Relaxed structures from a DFT study of interstitial Mo at the Lomer edge dislocation in Si (Fd-3m)

They can include metastable forms and reference structures, such as a clean host or a free molecule. Learned potentials proposed many of the starting structures, and made any amorphous part.

The defect in the dipole's cell (MoSi560), relaxed in r2SCAN:
561
Lattice="19.118 -19.3038 -1.9265 19.1181 19.3038 1.9234 0 0 15.3992" pbc="T T T"
Si 19.302 -17.155 0.047
Si 17.412 -15.85 0
Si 21.286 -15.804 0.026
Si 15.895 -11.686 -0.002
Si 19.63 -11.742 -0.001
Si 23.475 -11.725 0
Si 12.13 -11.563 -0.001
Si 25.449 -10.368 -0.001
Si 10.197 -10.296 -0.001
Si 14.052 -10.298 -0.002
Si 17.783 -10.323 -0.001
Si 21.55 -10.347 -0.002
Si 8.271 -6.473 0
Si 12.112 -6.475 -0.001
Si 15.821 -6.314 -0.001
Si 19.519 -6.198 -0.002
Si 23.374 -6.174 -0.002
Si 27.302 -6.064 -0.002
Si 31.165 -6.11 -0.003
Si 10.192 -5.239 -0.001
Si 6.488 -5.021 0
Si 13.895 -5.026 -0.001
Si 33.195 -4.874 -0.002
Si 17.57 -4.817 -0.002
Si 21.379 -4.808 -0.002
Si 25.258 -4.747 -0.002
Si 29.242 -4.613 -0.002
Mo 33.524 -2.074 -0.001
Si 11.399 -1.251 -0.001
Si 9.023 -1.246 -0.001
Si 5.464 -0.758 0
Si 14.977 -0.765 -0.002
Si 1.639 -0.686 0
Si 18.845 -0.708 -0.002
Si 22.715 -0.665 -0.002
Si 31.673 -0.616 -0.003
Si 26.653 -0.546 -0.002
Si 36.315 -0.382 -0.004
Si 35.657 -1.831 1.697
Si 18.863 -18.572 1.911
Si 17.587 -14.489 1.922
Si 21.431 -14.459 1.947
Si 19.539 -13.106 1.926
Si 23.42 -13.112 1.935
Si 15.834 -12.997 1.924
Si 10.194 -9.016 1.924
Si 14.048 -9.014 1.924
Si 17.779 -8.988 1.924
Si 21.543 -8.958 1.924
Si 25.437 -8.94 1.927
Si 29.289 -8.949 1.934
Si 8.263 -7.749 1.924
Si 12.125 -7.75 1.924
Si 15.89 -7.626 1.924
Si 19.62 -7.564 1.924
Si 23.458 -7.573 1.925
Si 27.357 -7.497 1.93
Si 10.198 -3.994 1.924
Si 6.59 -3.72 1.925
Si 13.808 -3.726 1.925
Si 17.383 -3.461 1.923
Si 33.231 -3.483 1.93
Si 21.202 -3.438 1.923
Si 25.131 -3.349 1.923
Si 29.214 -3.169 1.927
Si 8.512 -2.477 1.923
Si 11.889 -2.482 1.927
Si 5.001 -2.09 1.921
Si 15.4 -2.098 1.924
Si 19.19 -2.052 1.924
Si 23.038 -2.02 1.923
Si 27.016 -1.902 1.923
Si 7.96 1.9 1.927
Si 12.454 1.896 1.924
Si 3.971 2.035 1.929
Si 16.452 2.023 1.924
Si 20.307 2.057 1.923
Si 24.104 2.102 1.924
Si 34.557 2.054 1.895
Si 27.624 2.485 1.928
Si 10.205 3.113 1.926
Si 6.067 3.35 1.926
Si 14.347 3.344 1.924
Si 18.291 3.441 1.924
Si 22.116 3.465 1.924
Si 25.7 3.728 1.924
Si 32.968 3.695 1.911
Si 29.324 3.988 1.925
Si 8.256 7.479 1.925
Si 12.129 7.481 1.924
Si 16.037 7.573 1.924
Si 19.878 7.569 1.924
Si 23.611 7.629 1.923
Si 27.382 7.745 1.922
Si 10.188 8.919 1.925
Si 14.053 8.933 1.924
Si 17.953 8.962 1.924
Si 21.721 8.992 1.923
Si 25.458 9.01 1.922
Si 23.674 13.001 1.923
Si 16.088 13.149 1.924
Si 19.96 13.122 1.924
Si 18.098 14.516 1.924
Si 21.922 14.498 1.924
Si 31.384 -1.977 1.956
Si 31.027 2.481 1.95
Si 19.206 -17.244 3.844
Si 21.225 -15.858 3.848
Si 17.39 -15.847 3.845
Si 15.894 -11.685 3.849
Si 12.131 -11.568 3.845
Si 10.199 -10.299 3.847
Si 14.05 -10.298 3.849
Si 17.781 -10.322 3.85
Si 8.273 -6.474 3.85
Si 12.114 -6.475 3.849
Si 15.823 -6.314 3.849
Si 19.523 -6.196 3.848
Si 23.384 -6.169 3.849
Si 31.251 -6.046 3.849
Si 10.194 -5.24 3.849
Si 6.492 -5.023 3.849
Si 13.897 -5.026 3.85
Si 17.573 -4.817 3.848
Si 21.385 -4.807 3.848
Si 9.007 -1.245 3.849
Si 11.388 -1.246 3.849
Si 5.418 -0.76 3.849
Si 14.976 -0.765 3.849
Si 1.545 -0.698 3.844
Si 18.845 -0.709 3.849
Si 22.715 -0.666 3.849
Si 35.909 -0.656 3.768
Si 31.944 -0.571 3.83
Si 26.653 -0.545 3.849
Si 7.554 0.548 3.849
Si 12.843 0.545 3.849
Si 3.613 0.676 3.848
Si 16.782 0.67 3.849
Si 20.653 0.713 3.848
Si 24.522 0.767 3.849
Si 34.091 0.757 3.832
Si 28.117 1.24 3.846
Si 14.221 4.742 3.85
Si 18.112 4.812 3.849
Si 21.927 4.821 3.849
Si 25.607 5.028 3.849
Si 33.032 5.006 3.837
Si 29.317 5.237 3.848
Si 16.11 6.171 3.849
Si 19.975 6.201 3.849
Si 23.679 6.316 3.849
Si 27.395 6.471 3.847
Si 31.246 6.459 3.842
Si 21.719 10.329 3.848
Si 25.455 10.295 3.847
Si 14.048 10.368 3.849
Si 17.952 10.356 3.847
Si 16.028 11.737 3.843
Si 23.612 11.685 3.847
Si 19.874 11.753 3.847
Si 18.269 15.928 3.813
Si 22.124 15.86 3.844
Si 20.319 17.271 3.838
Si 19.627 -11.741 3.85
Si 23.476 -11.721 3.858
Si 25.451 -10.366 3.856
Si 21.549 -10.346 3.851
Si 27.327 -6.05 3.856
Si 33.335 -4.768 3.897
Si 25.273 -4.743 3.85
Si 29.279 -4.594 3.862
Si 30.499 1.229 3.853
Si 10.2 4.573 3.851
Si 6.181 4.746 3.853
Si 8.238 6.036 3.852
Si 12.159 6.036 3.851
Si 12.098 11.789 3.863
Si 35.582 -1.993 5.736
Si 18.102 14.542 5.744
Si 18.853 -18.583 5.773
Si 17.577 -14.494 5.773
Si 21.399 -14.493 5.773
Si 19.529 -13.111 5.773
Si 23.399 -13.134 5.773
Si 15.827 -12.998 5.774
Si 10.197 -9.019 5.774
Si 14.048 -9.014 5.774
Si 17.78 -8.986 5.774
Si 21.546 -8.955 5.773
Si 25.447 -8.931 5.776
Si 29.307 -8.929 5.775
Si 8.265 -7.751 5.774
Si 12.125 -7.75 5.774
Si 15.891 -7.626 5.774
Si 19.623 -7.562 5.773
Si 23.464 -7.569 5.774
Si 27.368 -7.488 5.779
Si 10.194 -3.994 5.774
Si 6.584 -3.721 5.774
Si 13.805 -3.724 5.774
Si 17.385 -3.46 5.773
Si 21.209 -3.436 5.773
Si 25.153 -3.342 5.773
Si 33.472 -3.316 5.78
Si 29.302 -3.113 5.773
Si 8.507 -2.478 5.773
Si 11.883 -2.479 5.774
Si 4.989 -2.095 5.773
Si 15.399 -2.098 5.773
Si 19.193 -2.052 5.773
Si 23.048 -2.019 5.773
Si 27.047 -1.895 5.773
Si 31.559 -1.895 5.771
Si 7.944 1.896 5.775
Si 12.45 1.895 5.774
Si 3.943 2.025 5.775
Si 16.45 2.023 5.774
Si 20.306 2.057 5.773
Si 24.101 2.102 5.774
Si 34.52 2.087 5.763
Si 27.621 2.477 5.771
Si 31.006 2.471 5.772
Si 10.197 3.111 5.775
Si 6.049 3.344 5.775
Si 14.344 3.344 5.774
Si 18.289 3.441 5.774
Si 22.114 3.465 5.774
Si 25.699 3.723 5.773
Si 32.93 3.715 5.769
Si 29.315 3.986 5.77
Si 8.254 7.478 5.78
Si 12.131 7.483 5.776
Si 16.038 7.574 5.774
Si 19.878 7.57 5.773
Si 23.61 7.629 5.774
Si 27.382 7.745 5.773
Si 10.186 8.915 5.783
Si 14.056 8.936 5.775
Si 17.953 8.965 5.773
Si 21.721 8.993 5.773
Si 25.458 9.011 5.773
Si 23.678 13 5.771
Si 16.128 13.14 5.766
Si 19.963 13.137 5.76
Si 21.928 14.499 5.767
Si 19.206 -17.245 7.701
Si 21.224 -15.859 7.697
Si 17.39 -15.847 7.701
Si 15.894 -11.685 7.698
Si 19.627 -11.741 7.696
Si 23.477 -11.722 7.688
Si 12.131 -11.568 7.702
Si 25.451 -10.367 7.692
Si 10.199 -10.299 7.701
Si 14.05 -10.299 7.698
Si 17.782 -10.322 7.697
Si 21.55 -10.347 7.695
Si 8.274 -6.474 7.699
Si 12.114 -6.475 7.699
Si 15.823 -6.313 7.699
Si 19.526 -6.195 7.698
Si 23.39 -6.167 7.697
Si 27.344 -6.036 7.698
Si 31.273 -6.028 7.697
Si 10.194 -5.239 7.699
Si 6.492 -5.022 7.699
Si 13.897 -5.025 7.699
Si 17.574 -4.817 7.698
Si 21.389 -4.807 7.698
Si 25.281 -4.74 7.697
Si 33.339 -4.731 7.698
Si 29.304 -4.573 7.698
Si 9.004 -1.245 7.698
Si 11.386 -1.246 7.699
Si 5.412 -0.764 7.699
Si 14.975 -0.765 7.698
Si 1.54 -0.705 7.699
Si 18.845 -0.709 7.698
Si 22.717 -0.665 7.698
Si 35.907 -0.661 7.696
Si 26.658 -0.543 7.698
Si 31.961 -0.545 7.697
Si 7.548 0.545 7.699
Si 12.842 0.544 7.699
Si 3.605 0.67 7.699
Si 16.782 0.669 7.698
Si 20.653 0.713 7.698
Si 24.524 0.768 7.698
Si 34.098 0.767 7.697
Si 28.119 1.244 7.697
Si 30.502 1.242 7.698
Si 10.197 4.572 7.7
Si 6.171 4.74 7.7
Si 14.22 4.742 7.699
Si 18.112 4.812 7.699
Si 21.926 4.822 7.698
Si 25.606 5.026 7.698
Si 33.019 5.015 7.697
Si 29.315 5.231 7.697
Si 8.232 6.031 7.701
Si 12.158 6.035 7.7
Si 16.11 6.172 7.7
Si 19.974 6.203 7.698
Si 23.678 6.316 7.699
Si 27.394 6.468 7.698
Si 31.236 6.464 7.697
Si 21.716 10.336 7.694
Si 25.455 10.296 7.697
Si 14.059 10.375 7.698
Si 17.957 10.358 7.697
Si 16.038 11.743 7.699
Si 23.613 11.687 7.696
Si 12.126 11.818 7.705
Si 19.873 11.765 7.69
Si 18.29 15.88 7.691
Si 22.117 15.851 7.696
Si 20.31 17.261 7.692
Si 18.863 -18.573 9.636
Si 17.586 -14.49 9.624
Si 21.43 -14.46 9.598
Si 19.538 -13.107 9.62
Si 23.419 -13.114 9.609
Si 15.833 -12.997 9.623
Si 10.195 -9.016 9.624
Si 14.049 -9.014 9.623
Si 17.78 -8.988 9.623
Si 21.547 -8.957 9.621
Si 25.443 -8.937 9.617
Si 29.306 -8.93 9.62
Si 12.126 -7.75 9.623
Si 8.263 -7.749 9.624
Si 15.892 -7.626 9.623
Si 19.623 -7.564 9.622
Si 23.463 -7.571 9.62
Si 27.365 -7.492 9.615
Si 10.194 -3.994 9.624
Si 6.584 -3.721 9.624
Si 13.805 -3.724 9.623
Si 17.385 -3.46 9.623
Si 21.209 -3.436 9.622
Si 25.153 -3.342 9.621
Si 33.472 -3.316 9.615
Si 29.302 -3.113 9.622
Si 8.506 -2.478 9.624
Si 11.883 -2.479 9.624
Si 4.989 -2.095 9.626
Si 15.4 -2.098 9.623
Si 19.193 -2.053 9.623
Si 23.048 -2.019 9.622
Si 27.047 -1.895 9.621
Si 31.558 -1.895 9.623
Si 7.944 1.896 9.623
Si 12.45 1.895 9.623
Si 3.942 2.024 9.623
Si 16.45 2.023 9.623
Si 20.306 2.057 9.623
Si 24.1 2.102 9.623
Si 34.52 2.087 9.63
Si 27.621 2.476 9.623
Si 31.006 2.471 9.623
Si 10.197 3.11 9.623
Si 6.047 3.342 9.623
Si 14.345 3.343 9.624
Si 18.29 3.441 9.623
Si 22.114 3.465 9.623
Si 25.7 3.723 9.623
Si 32.929 3.715 9.625
Si 29.315 3.986 9.624
Si 8.258 7.483 9.622
Si 12.134 7.486 9.623
Si 16.039 7.577 9.624
Si 19.879 7.571 9.623
Si 23.607 7.633 9.622
Si 27.381 7.746 9.622
Si 10.194 8.924 9.623
Si 14.058 8.94 9.623
Si 17.956 8.967 9.624
Si 21.718 9 9.622
Si 25.457 9.012 9.622
Si 23.679 12.999 9.623
Si 16.115 13.148 9.624
Si 19.973 13.123 9.623
Si 18.112 14.516 9.623
Si 21.929 14.497 9.623
Si 35.583 -1.993 9.657
Si 19.302 -17.155 11.498
Si 17.412 -15.85 11.546
Si 21.286 -15.804 11.519
Si 15.895 -11.686 11.549
Si 19.629 -11.742 11.546
Si 23.475 -11.726 11.543
Si 12.129 -11.563 11.549
Si 25.449 -10.369 11.543
Si 10.197 -10.296 11.549
Si 14.052 -10.298 11.548
Si 17.783 -10.323 11.547
Si 21.55 -10.347 11.545
Si 8.273 -6.473 11.549
Si 12.114 -6.475 11.548
Si 15.824 -6.314 11.547
Si 19.523 -6.197 11.547
Si 23.384 -6.171 11.545
Si 27.326 -6.053 11.538
Si 31.251 -6.047 11.546
Si 10.194 -5.24 11.548
Si 6.491 -5.022 11.549
Si 13.897 -5.027 11.547
Si 17.573 -4.817 11.547
Si 21.385 -4.808 11.547
Si 33.335 -4.768 11.498
Si 25.273 -4.744 11.544
Si 29.278 -4.595 11.532
Si 9.007 -1.245 11.548
Si 11.388 -1.246 11.549
Si 14.976 -0.765 11.548
Si 18.845 -0.709 11.548
Si 22.714 -0.666 11.547
Si 26.653 -0.545 11.546
Si 7.554 0.547 11.549
Si 12.843 0.544 11.548
Si 16.783 0.669 11.548
Si 20.653 0.713 11.547
Si 24.522 0.767 11.547
Si 28.117 1.24 11.548
Si 30.499 1.228 11.542
Si 10.201 4.573 11.546
Si 6.18 4.744 11.543
Si 14.222 4.742 11.548
Si 18.113 4.812 11.548
Si 21.927 4.822 11.548
Si 25.606 5.029 11.545
Si 29.317 5.237 11.546
Si 8.237 6.033 11.544
Si 12.16 6.036 11.546
Si 16.111 6.172 11.548
Si 19.975 6.203 11.548
Si 23.678 6.318 11.546
Si 27.394 6.471 11.548
Si 25.455 10.296 11.548
Si 14.058 10.375 11.55
Si 17.957 10.358 11.55
Si 16.038 11.743 11.549
Si 23.613 11.687 11.549
Si 12.125 11.817 11.543
Si 5.418 -0.761 11.55
Si 1.545 -0.699 11.555
Si 35.909 -0.656 11.624
Si 31.944 -0.572 11.564
Si 3.612 0.676 11.551
Si 34.091 0.757 11.561
Si 33.032 5.006 11.557
Si 31.246 6.459 11.552
Si 21.716 10.335 11.551
Si 19.873 11.764 11.556
Si 18.29 15.88 11.555
Si 22.117 15.851 11.55
Si 20.31 17.261 11.553
Si 31.384 -1.978 13.438
Si 31.027 2.481 13.445
Si 19.136 -18.381 13.472
Si 17.59 -14.493 13.472
Si 21.423 -14.469 13.472
Si 19.538 -13.108 13.472
Si 23.415 -13.12 13.471
Si 15.835 -13.001 13.473
Si 10.195 -9.015 13.474
Si 14.048 -9.014 13.473
Si 17.779 -8.988 13.473
Si 21.544 -8.959 13.471
Si 25.437 -8.941 13.469
Si 29.288 -8.95 13.461
Si 8.263 -7.748 13.474
Si 12.125 -7.749 13.473
Si 15.891 -7.626 13.473
Si 19.621 -7.564 13.472
Si 23.459 -7.573 13.47
Si 27.357 -7.497 13.465
Si 10.198 -3.994 13.473
Si 6.589 -3.72 13.474
Si 13.808 -3.726 13.472
Si 17.383 -3.461 13.472
Si 33.233 -3.482 13.465
Si 21.201 -3.438 13.472
Si 25.131 -3.349 13.471
Si 29.213 -3.17 13.467
Si 8.512 -2.477 13.474
Si 11.889 -2.482 13.471
Si 5.001 -2.09 13.479
Si 15.4 -2.098 13.472
Si 19.19 -2.053 13.473
Si 23.038 -2.021 13.472
Si 27.016 -1.903 13.471
Si 7.96 1.9 13.471
Si 12.454 1.896 13.473
Si 3.971 2.035 13.469
Si 16.452 2.023 13.473
Si 20.307 2.058 13.472
Si 24.104 2.102 13.472
Si 34.556 2.053 13.498
Si 27.624 2.485 13.466
Si 10.205 3.113 13.471
Si 6.067 3.349 13.471
Si 14.347 3.344 13.473
Si 18.291 3.441 13.473
Si 22.117 3.465 13.473
Si 25.7 3.728 13.47
Si 32.968 3.695 13.483
Si 29.324 3.988 13.47
Si 8.254 7.477 13.468
Si 12.131 7.482 13.472
Si 16.038 7.574 13.473
Si 19.878 7.57 13.474
Si 23.61 7.629 13.472
Si 27.382 7.746 13.473
Si 10.186 8.914 13.464
Si 14.056 8.936 13.472
Si 17.953 8.965 13.474
Si 21.721 8.993 13.473
Si 25.458 9.011 13.473
Si 23.677 13 13.474
Si 16.128 13.139 13.482
Si 19.963 13.137 13.486
Si 18.102 14.541 13.502
Si 21.928 14.5 13.479
Si 35.657 -1.832 13.695
Si 12.846 0.545 15.398
Si 7.582 0.552 15.399
Si 3.674 0.679 15.399
Si 16.784 0.67 15.398
Si 20.653 0.714 15.397
Si 34.251 0.651 15.397
Si 24.523 0.768 15.397
Si 28.1 1.256 15.396
Si 30.482 1.322 15.397
Si 10.2 4.572 15.398
Si 6.182 4.745 15.398
Si 14.221 4.742 15.398
Si 18.113 4.811 15.398
Si 21.928 4.821 15.398
Si 25.608 5.027 15.397
Si 33.025 5.014 15.397
Si 29.32 5.233 15.397
Si 8.238 6.036 15.397
Si 12.159 6.035 15.398
Si 16.111 6.171 15.398
Si 19.975 6.201 15.398
Si 23.68 6.316 15.397
Si 27.397 6.468 15.397
Si 31.242 6.465 15.397
Si 21.719 10.329 15.398
Si 25.455 10.296 15.398
Si 14.048 10.368 15.398
Si 17.952 10.356 15.4
Si 16.028 11.737 15.405
Si 23.612 11.686 15.398
Si 12.098 11.788 15.385
Si 19.874 11.754 15.4
Si 18.269 15.927 15.433
Si 22.124 15.86 15.402
Si 20.319 17.271 15.407
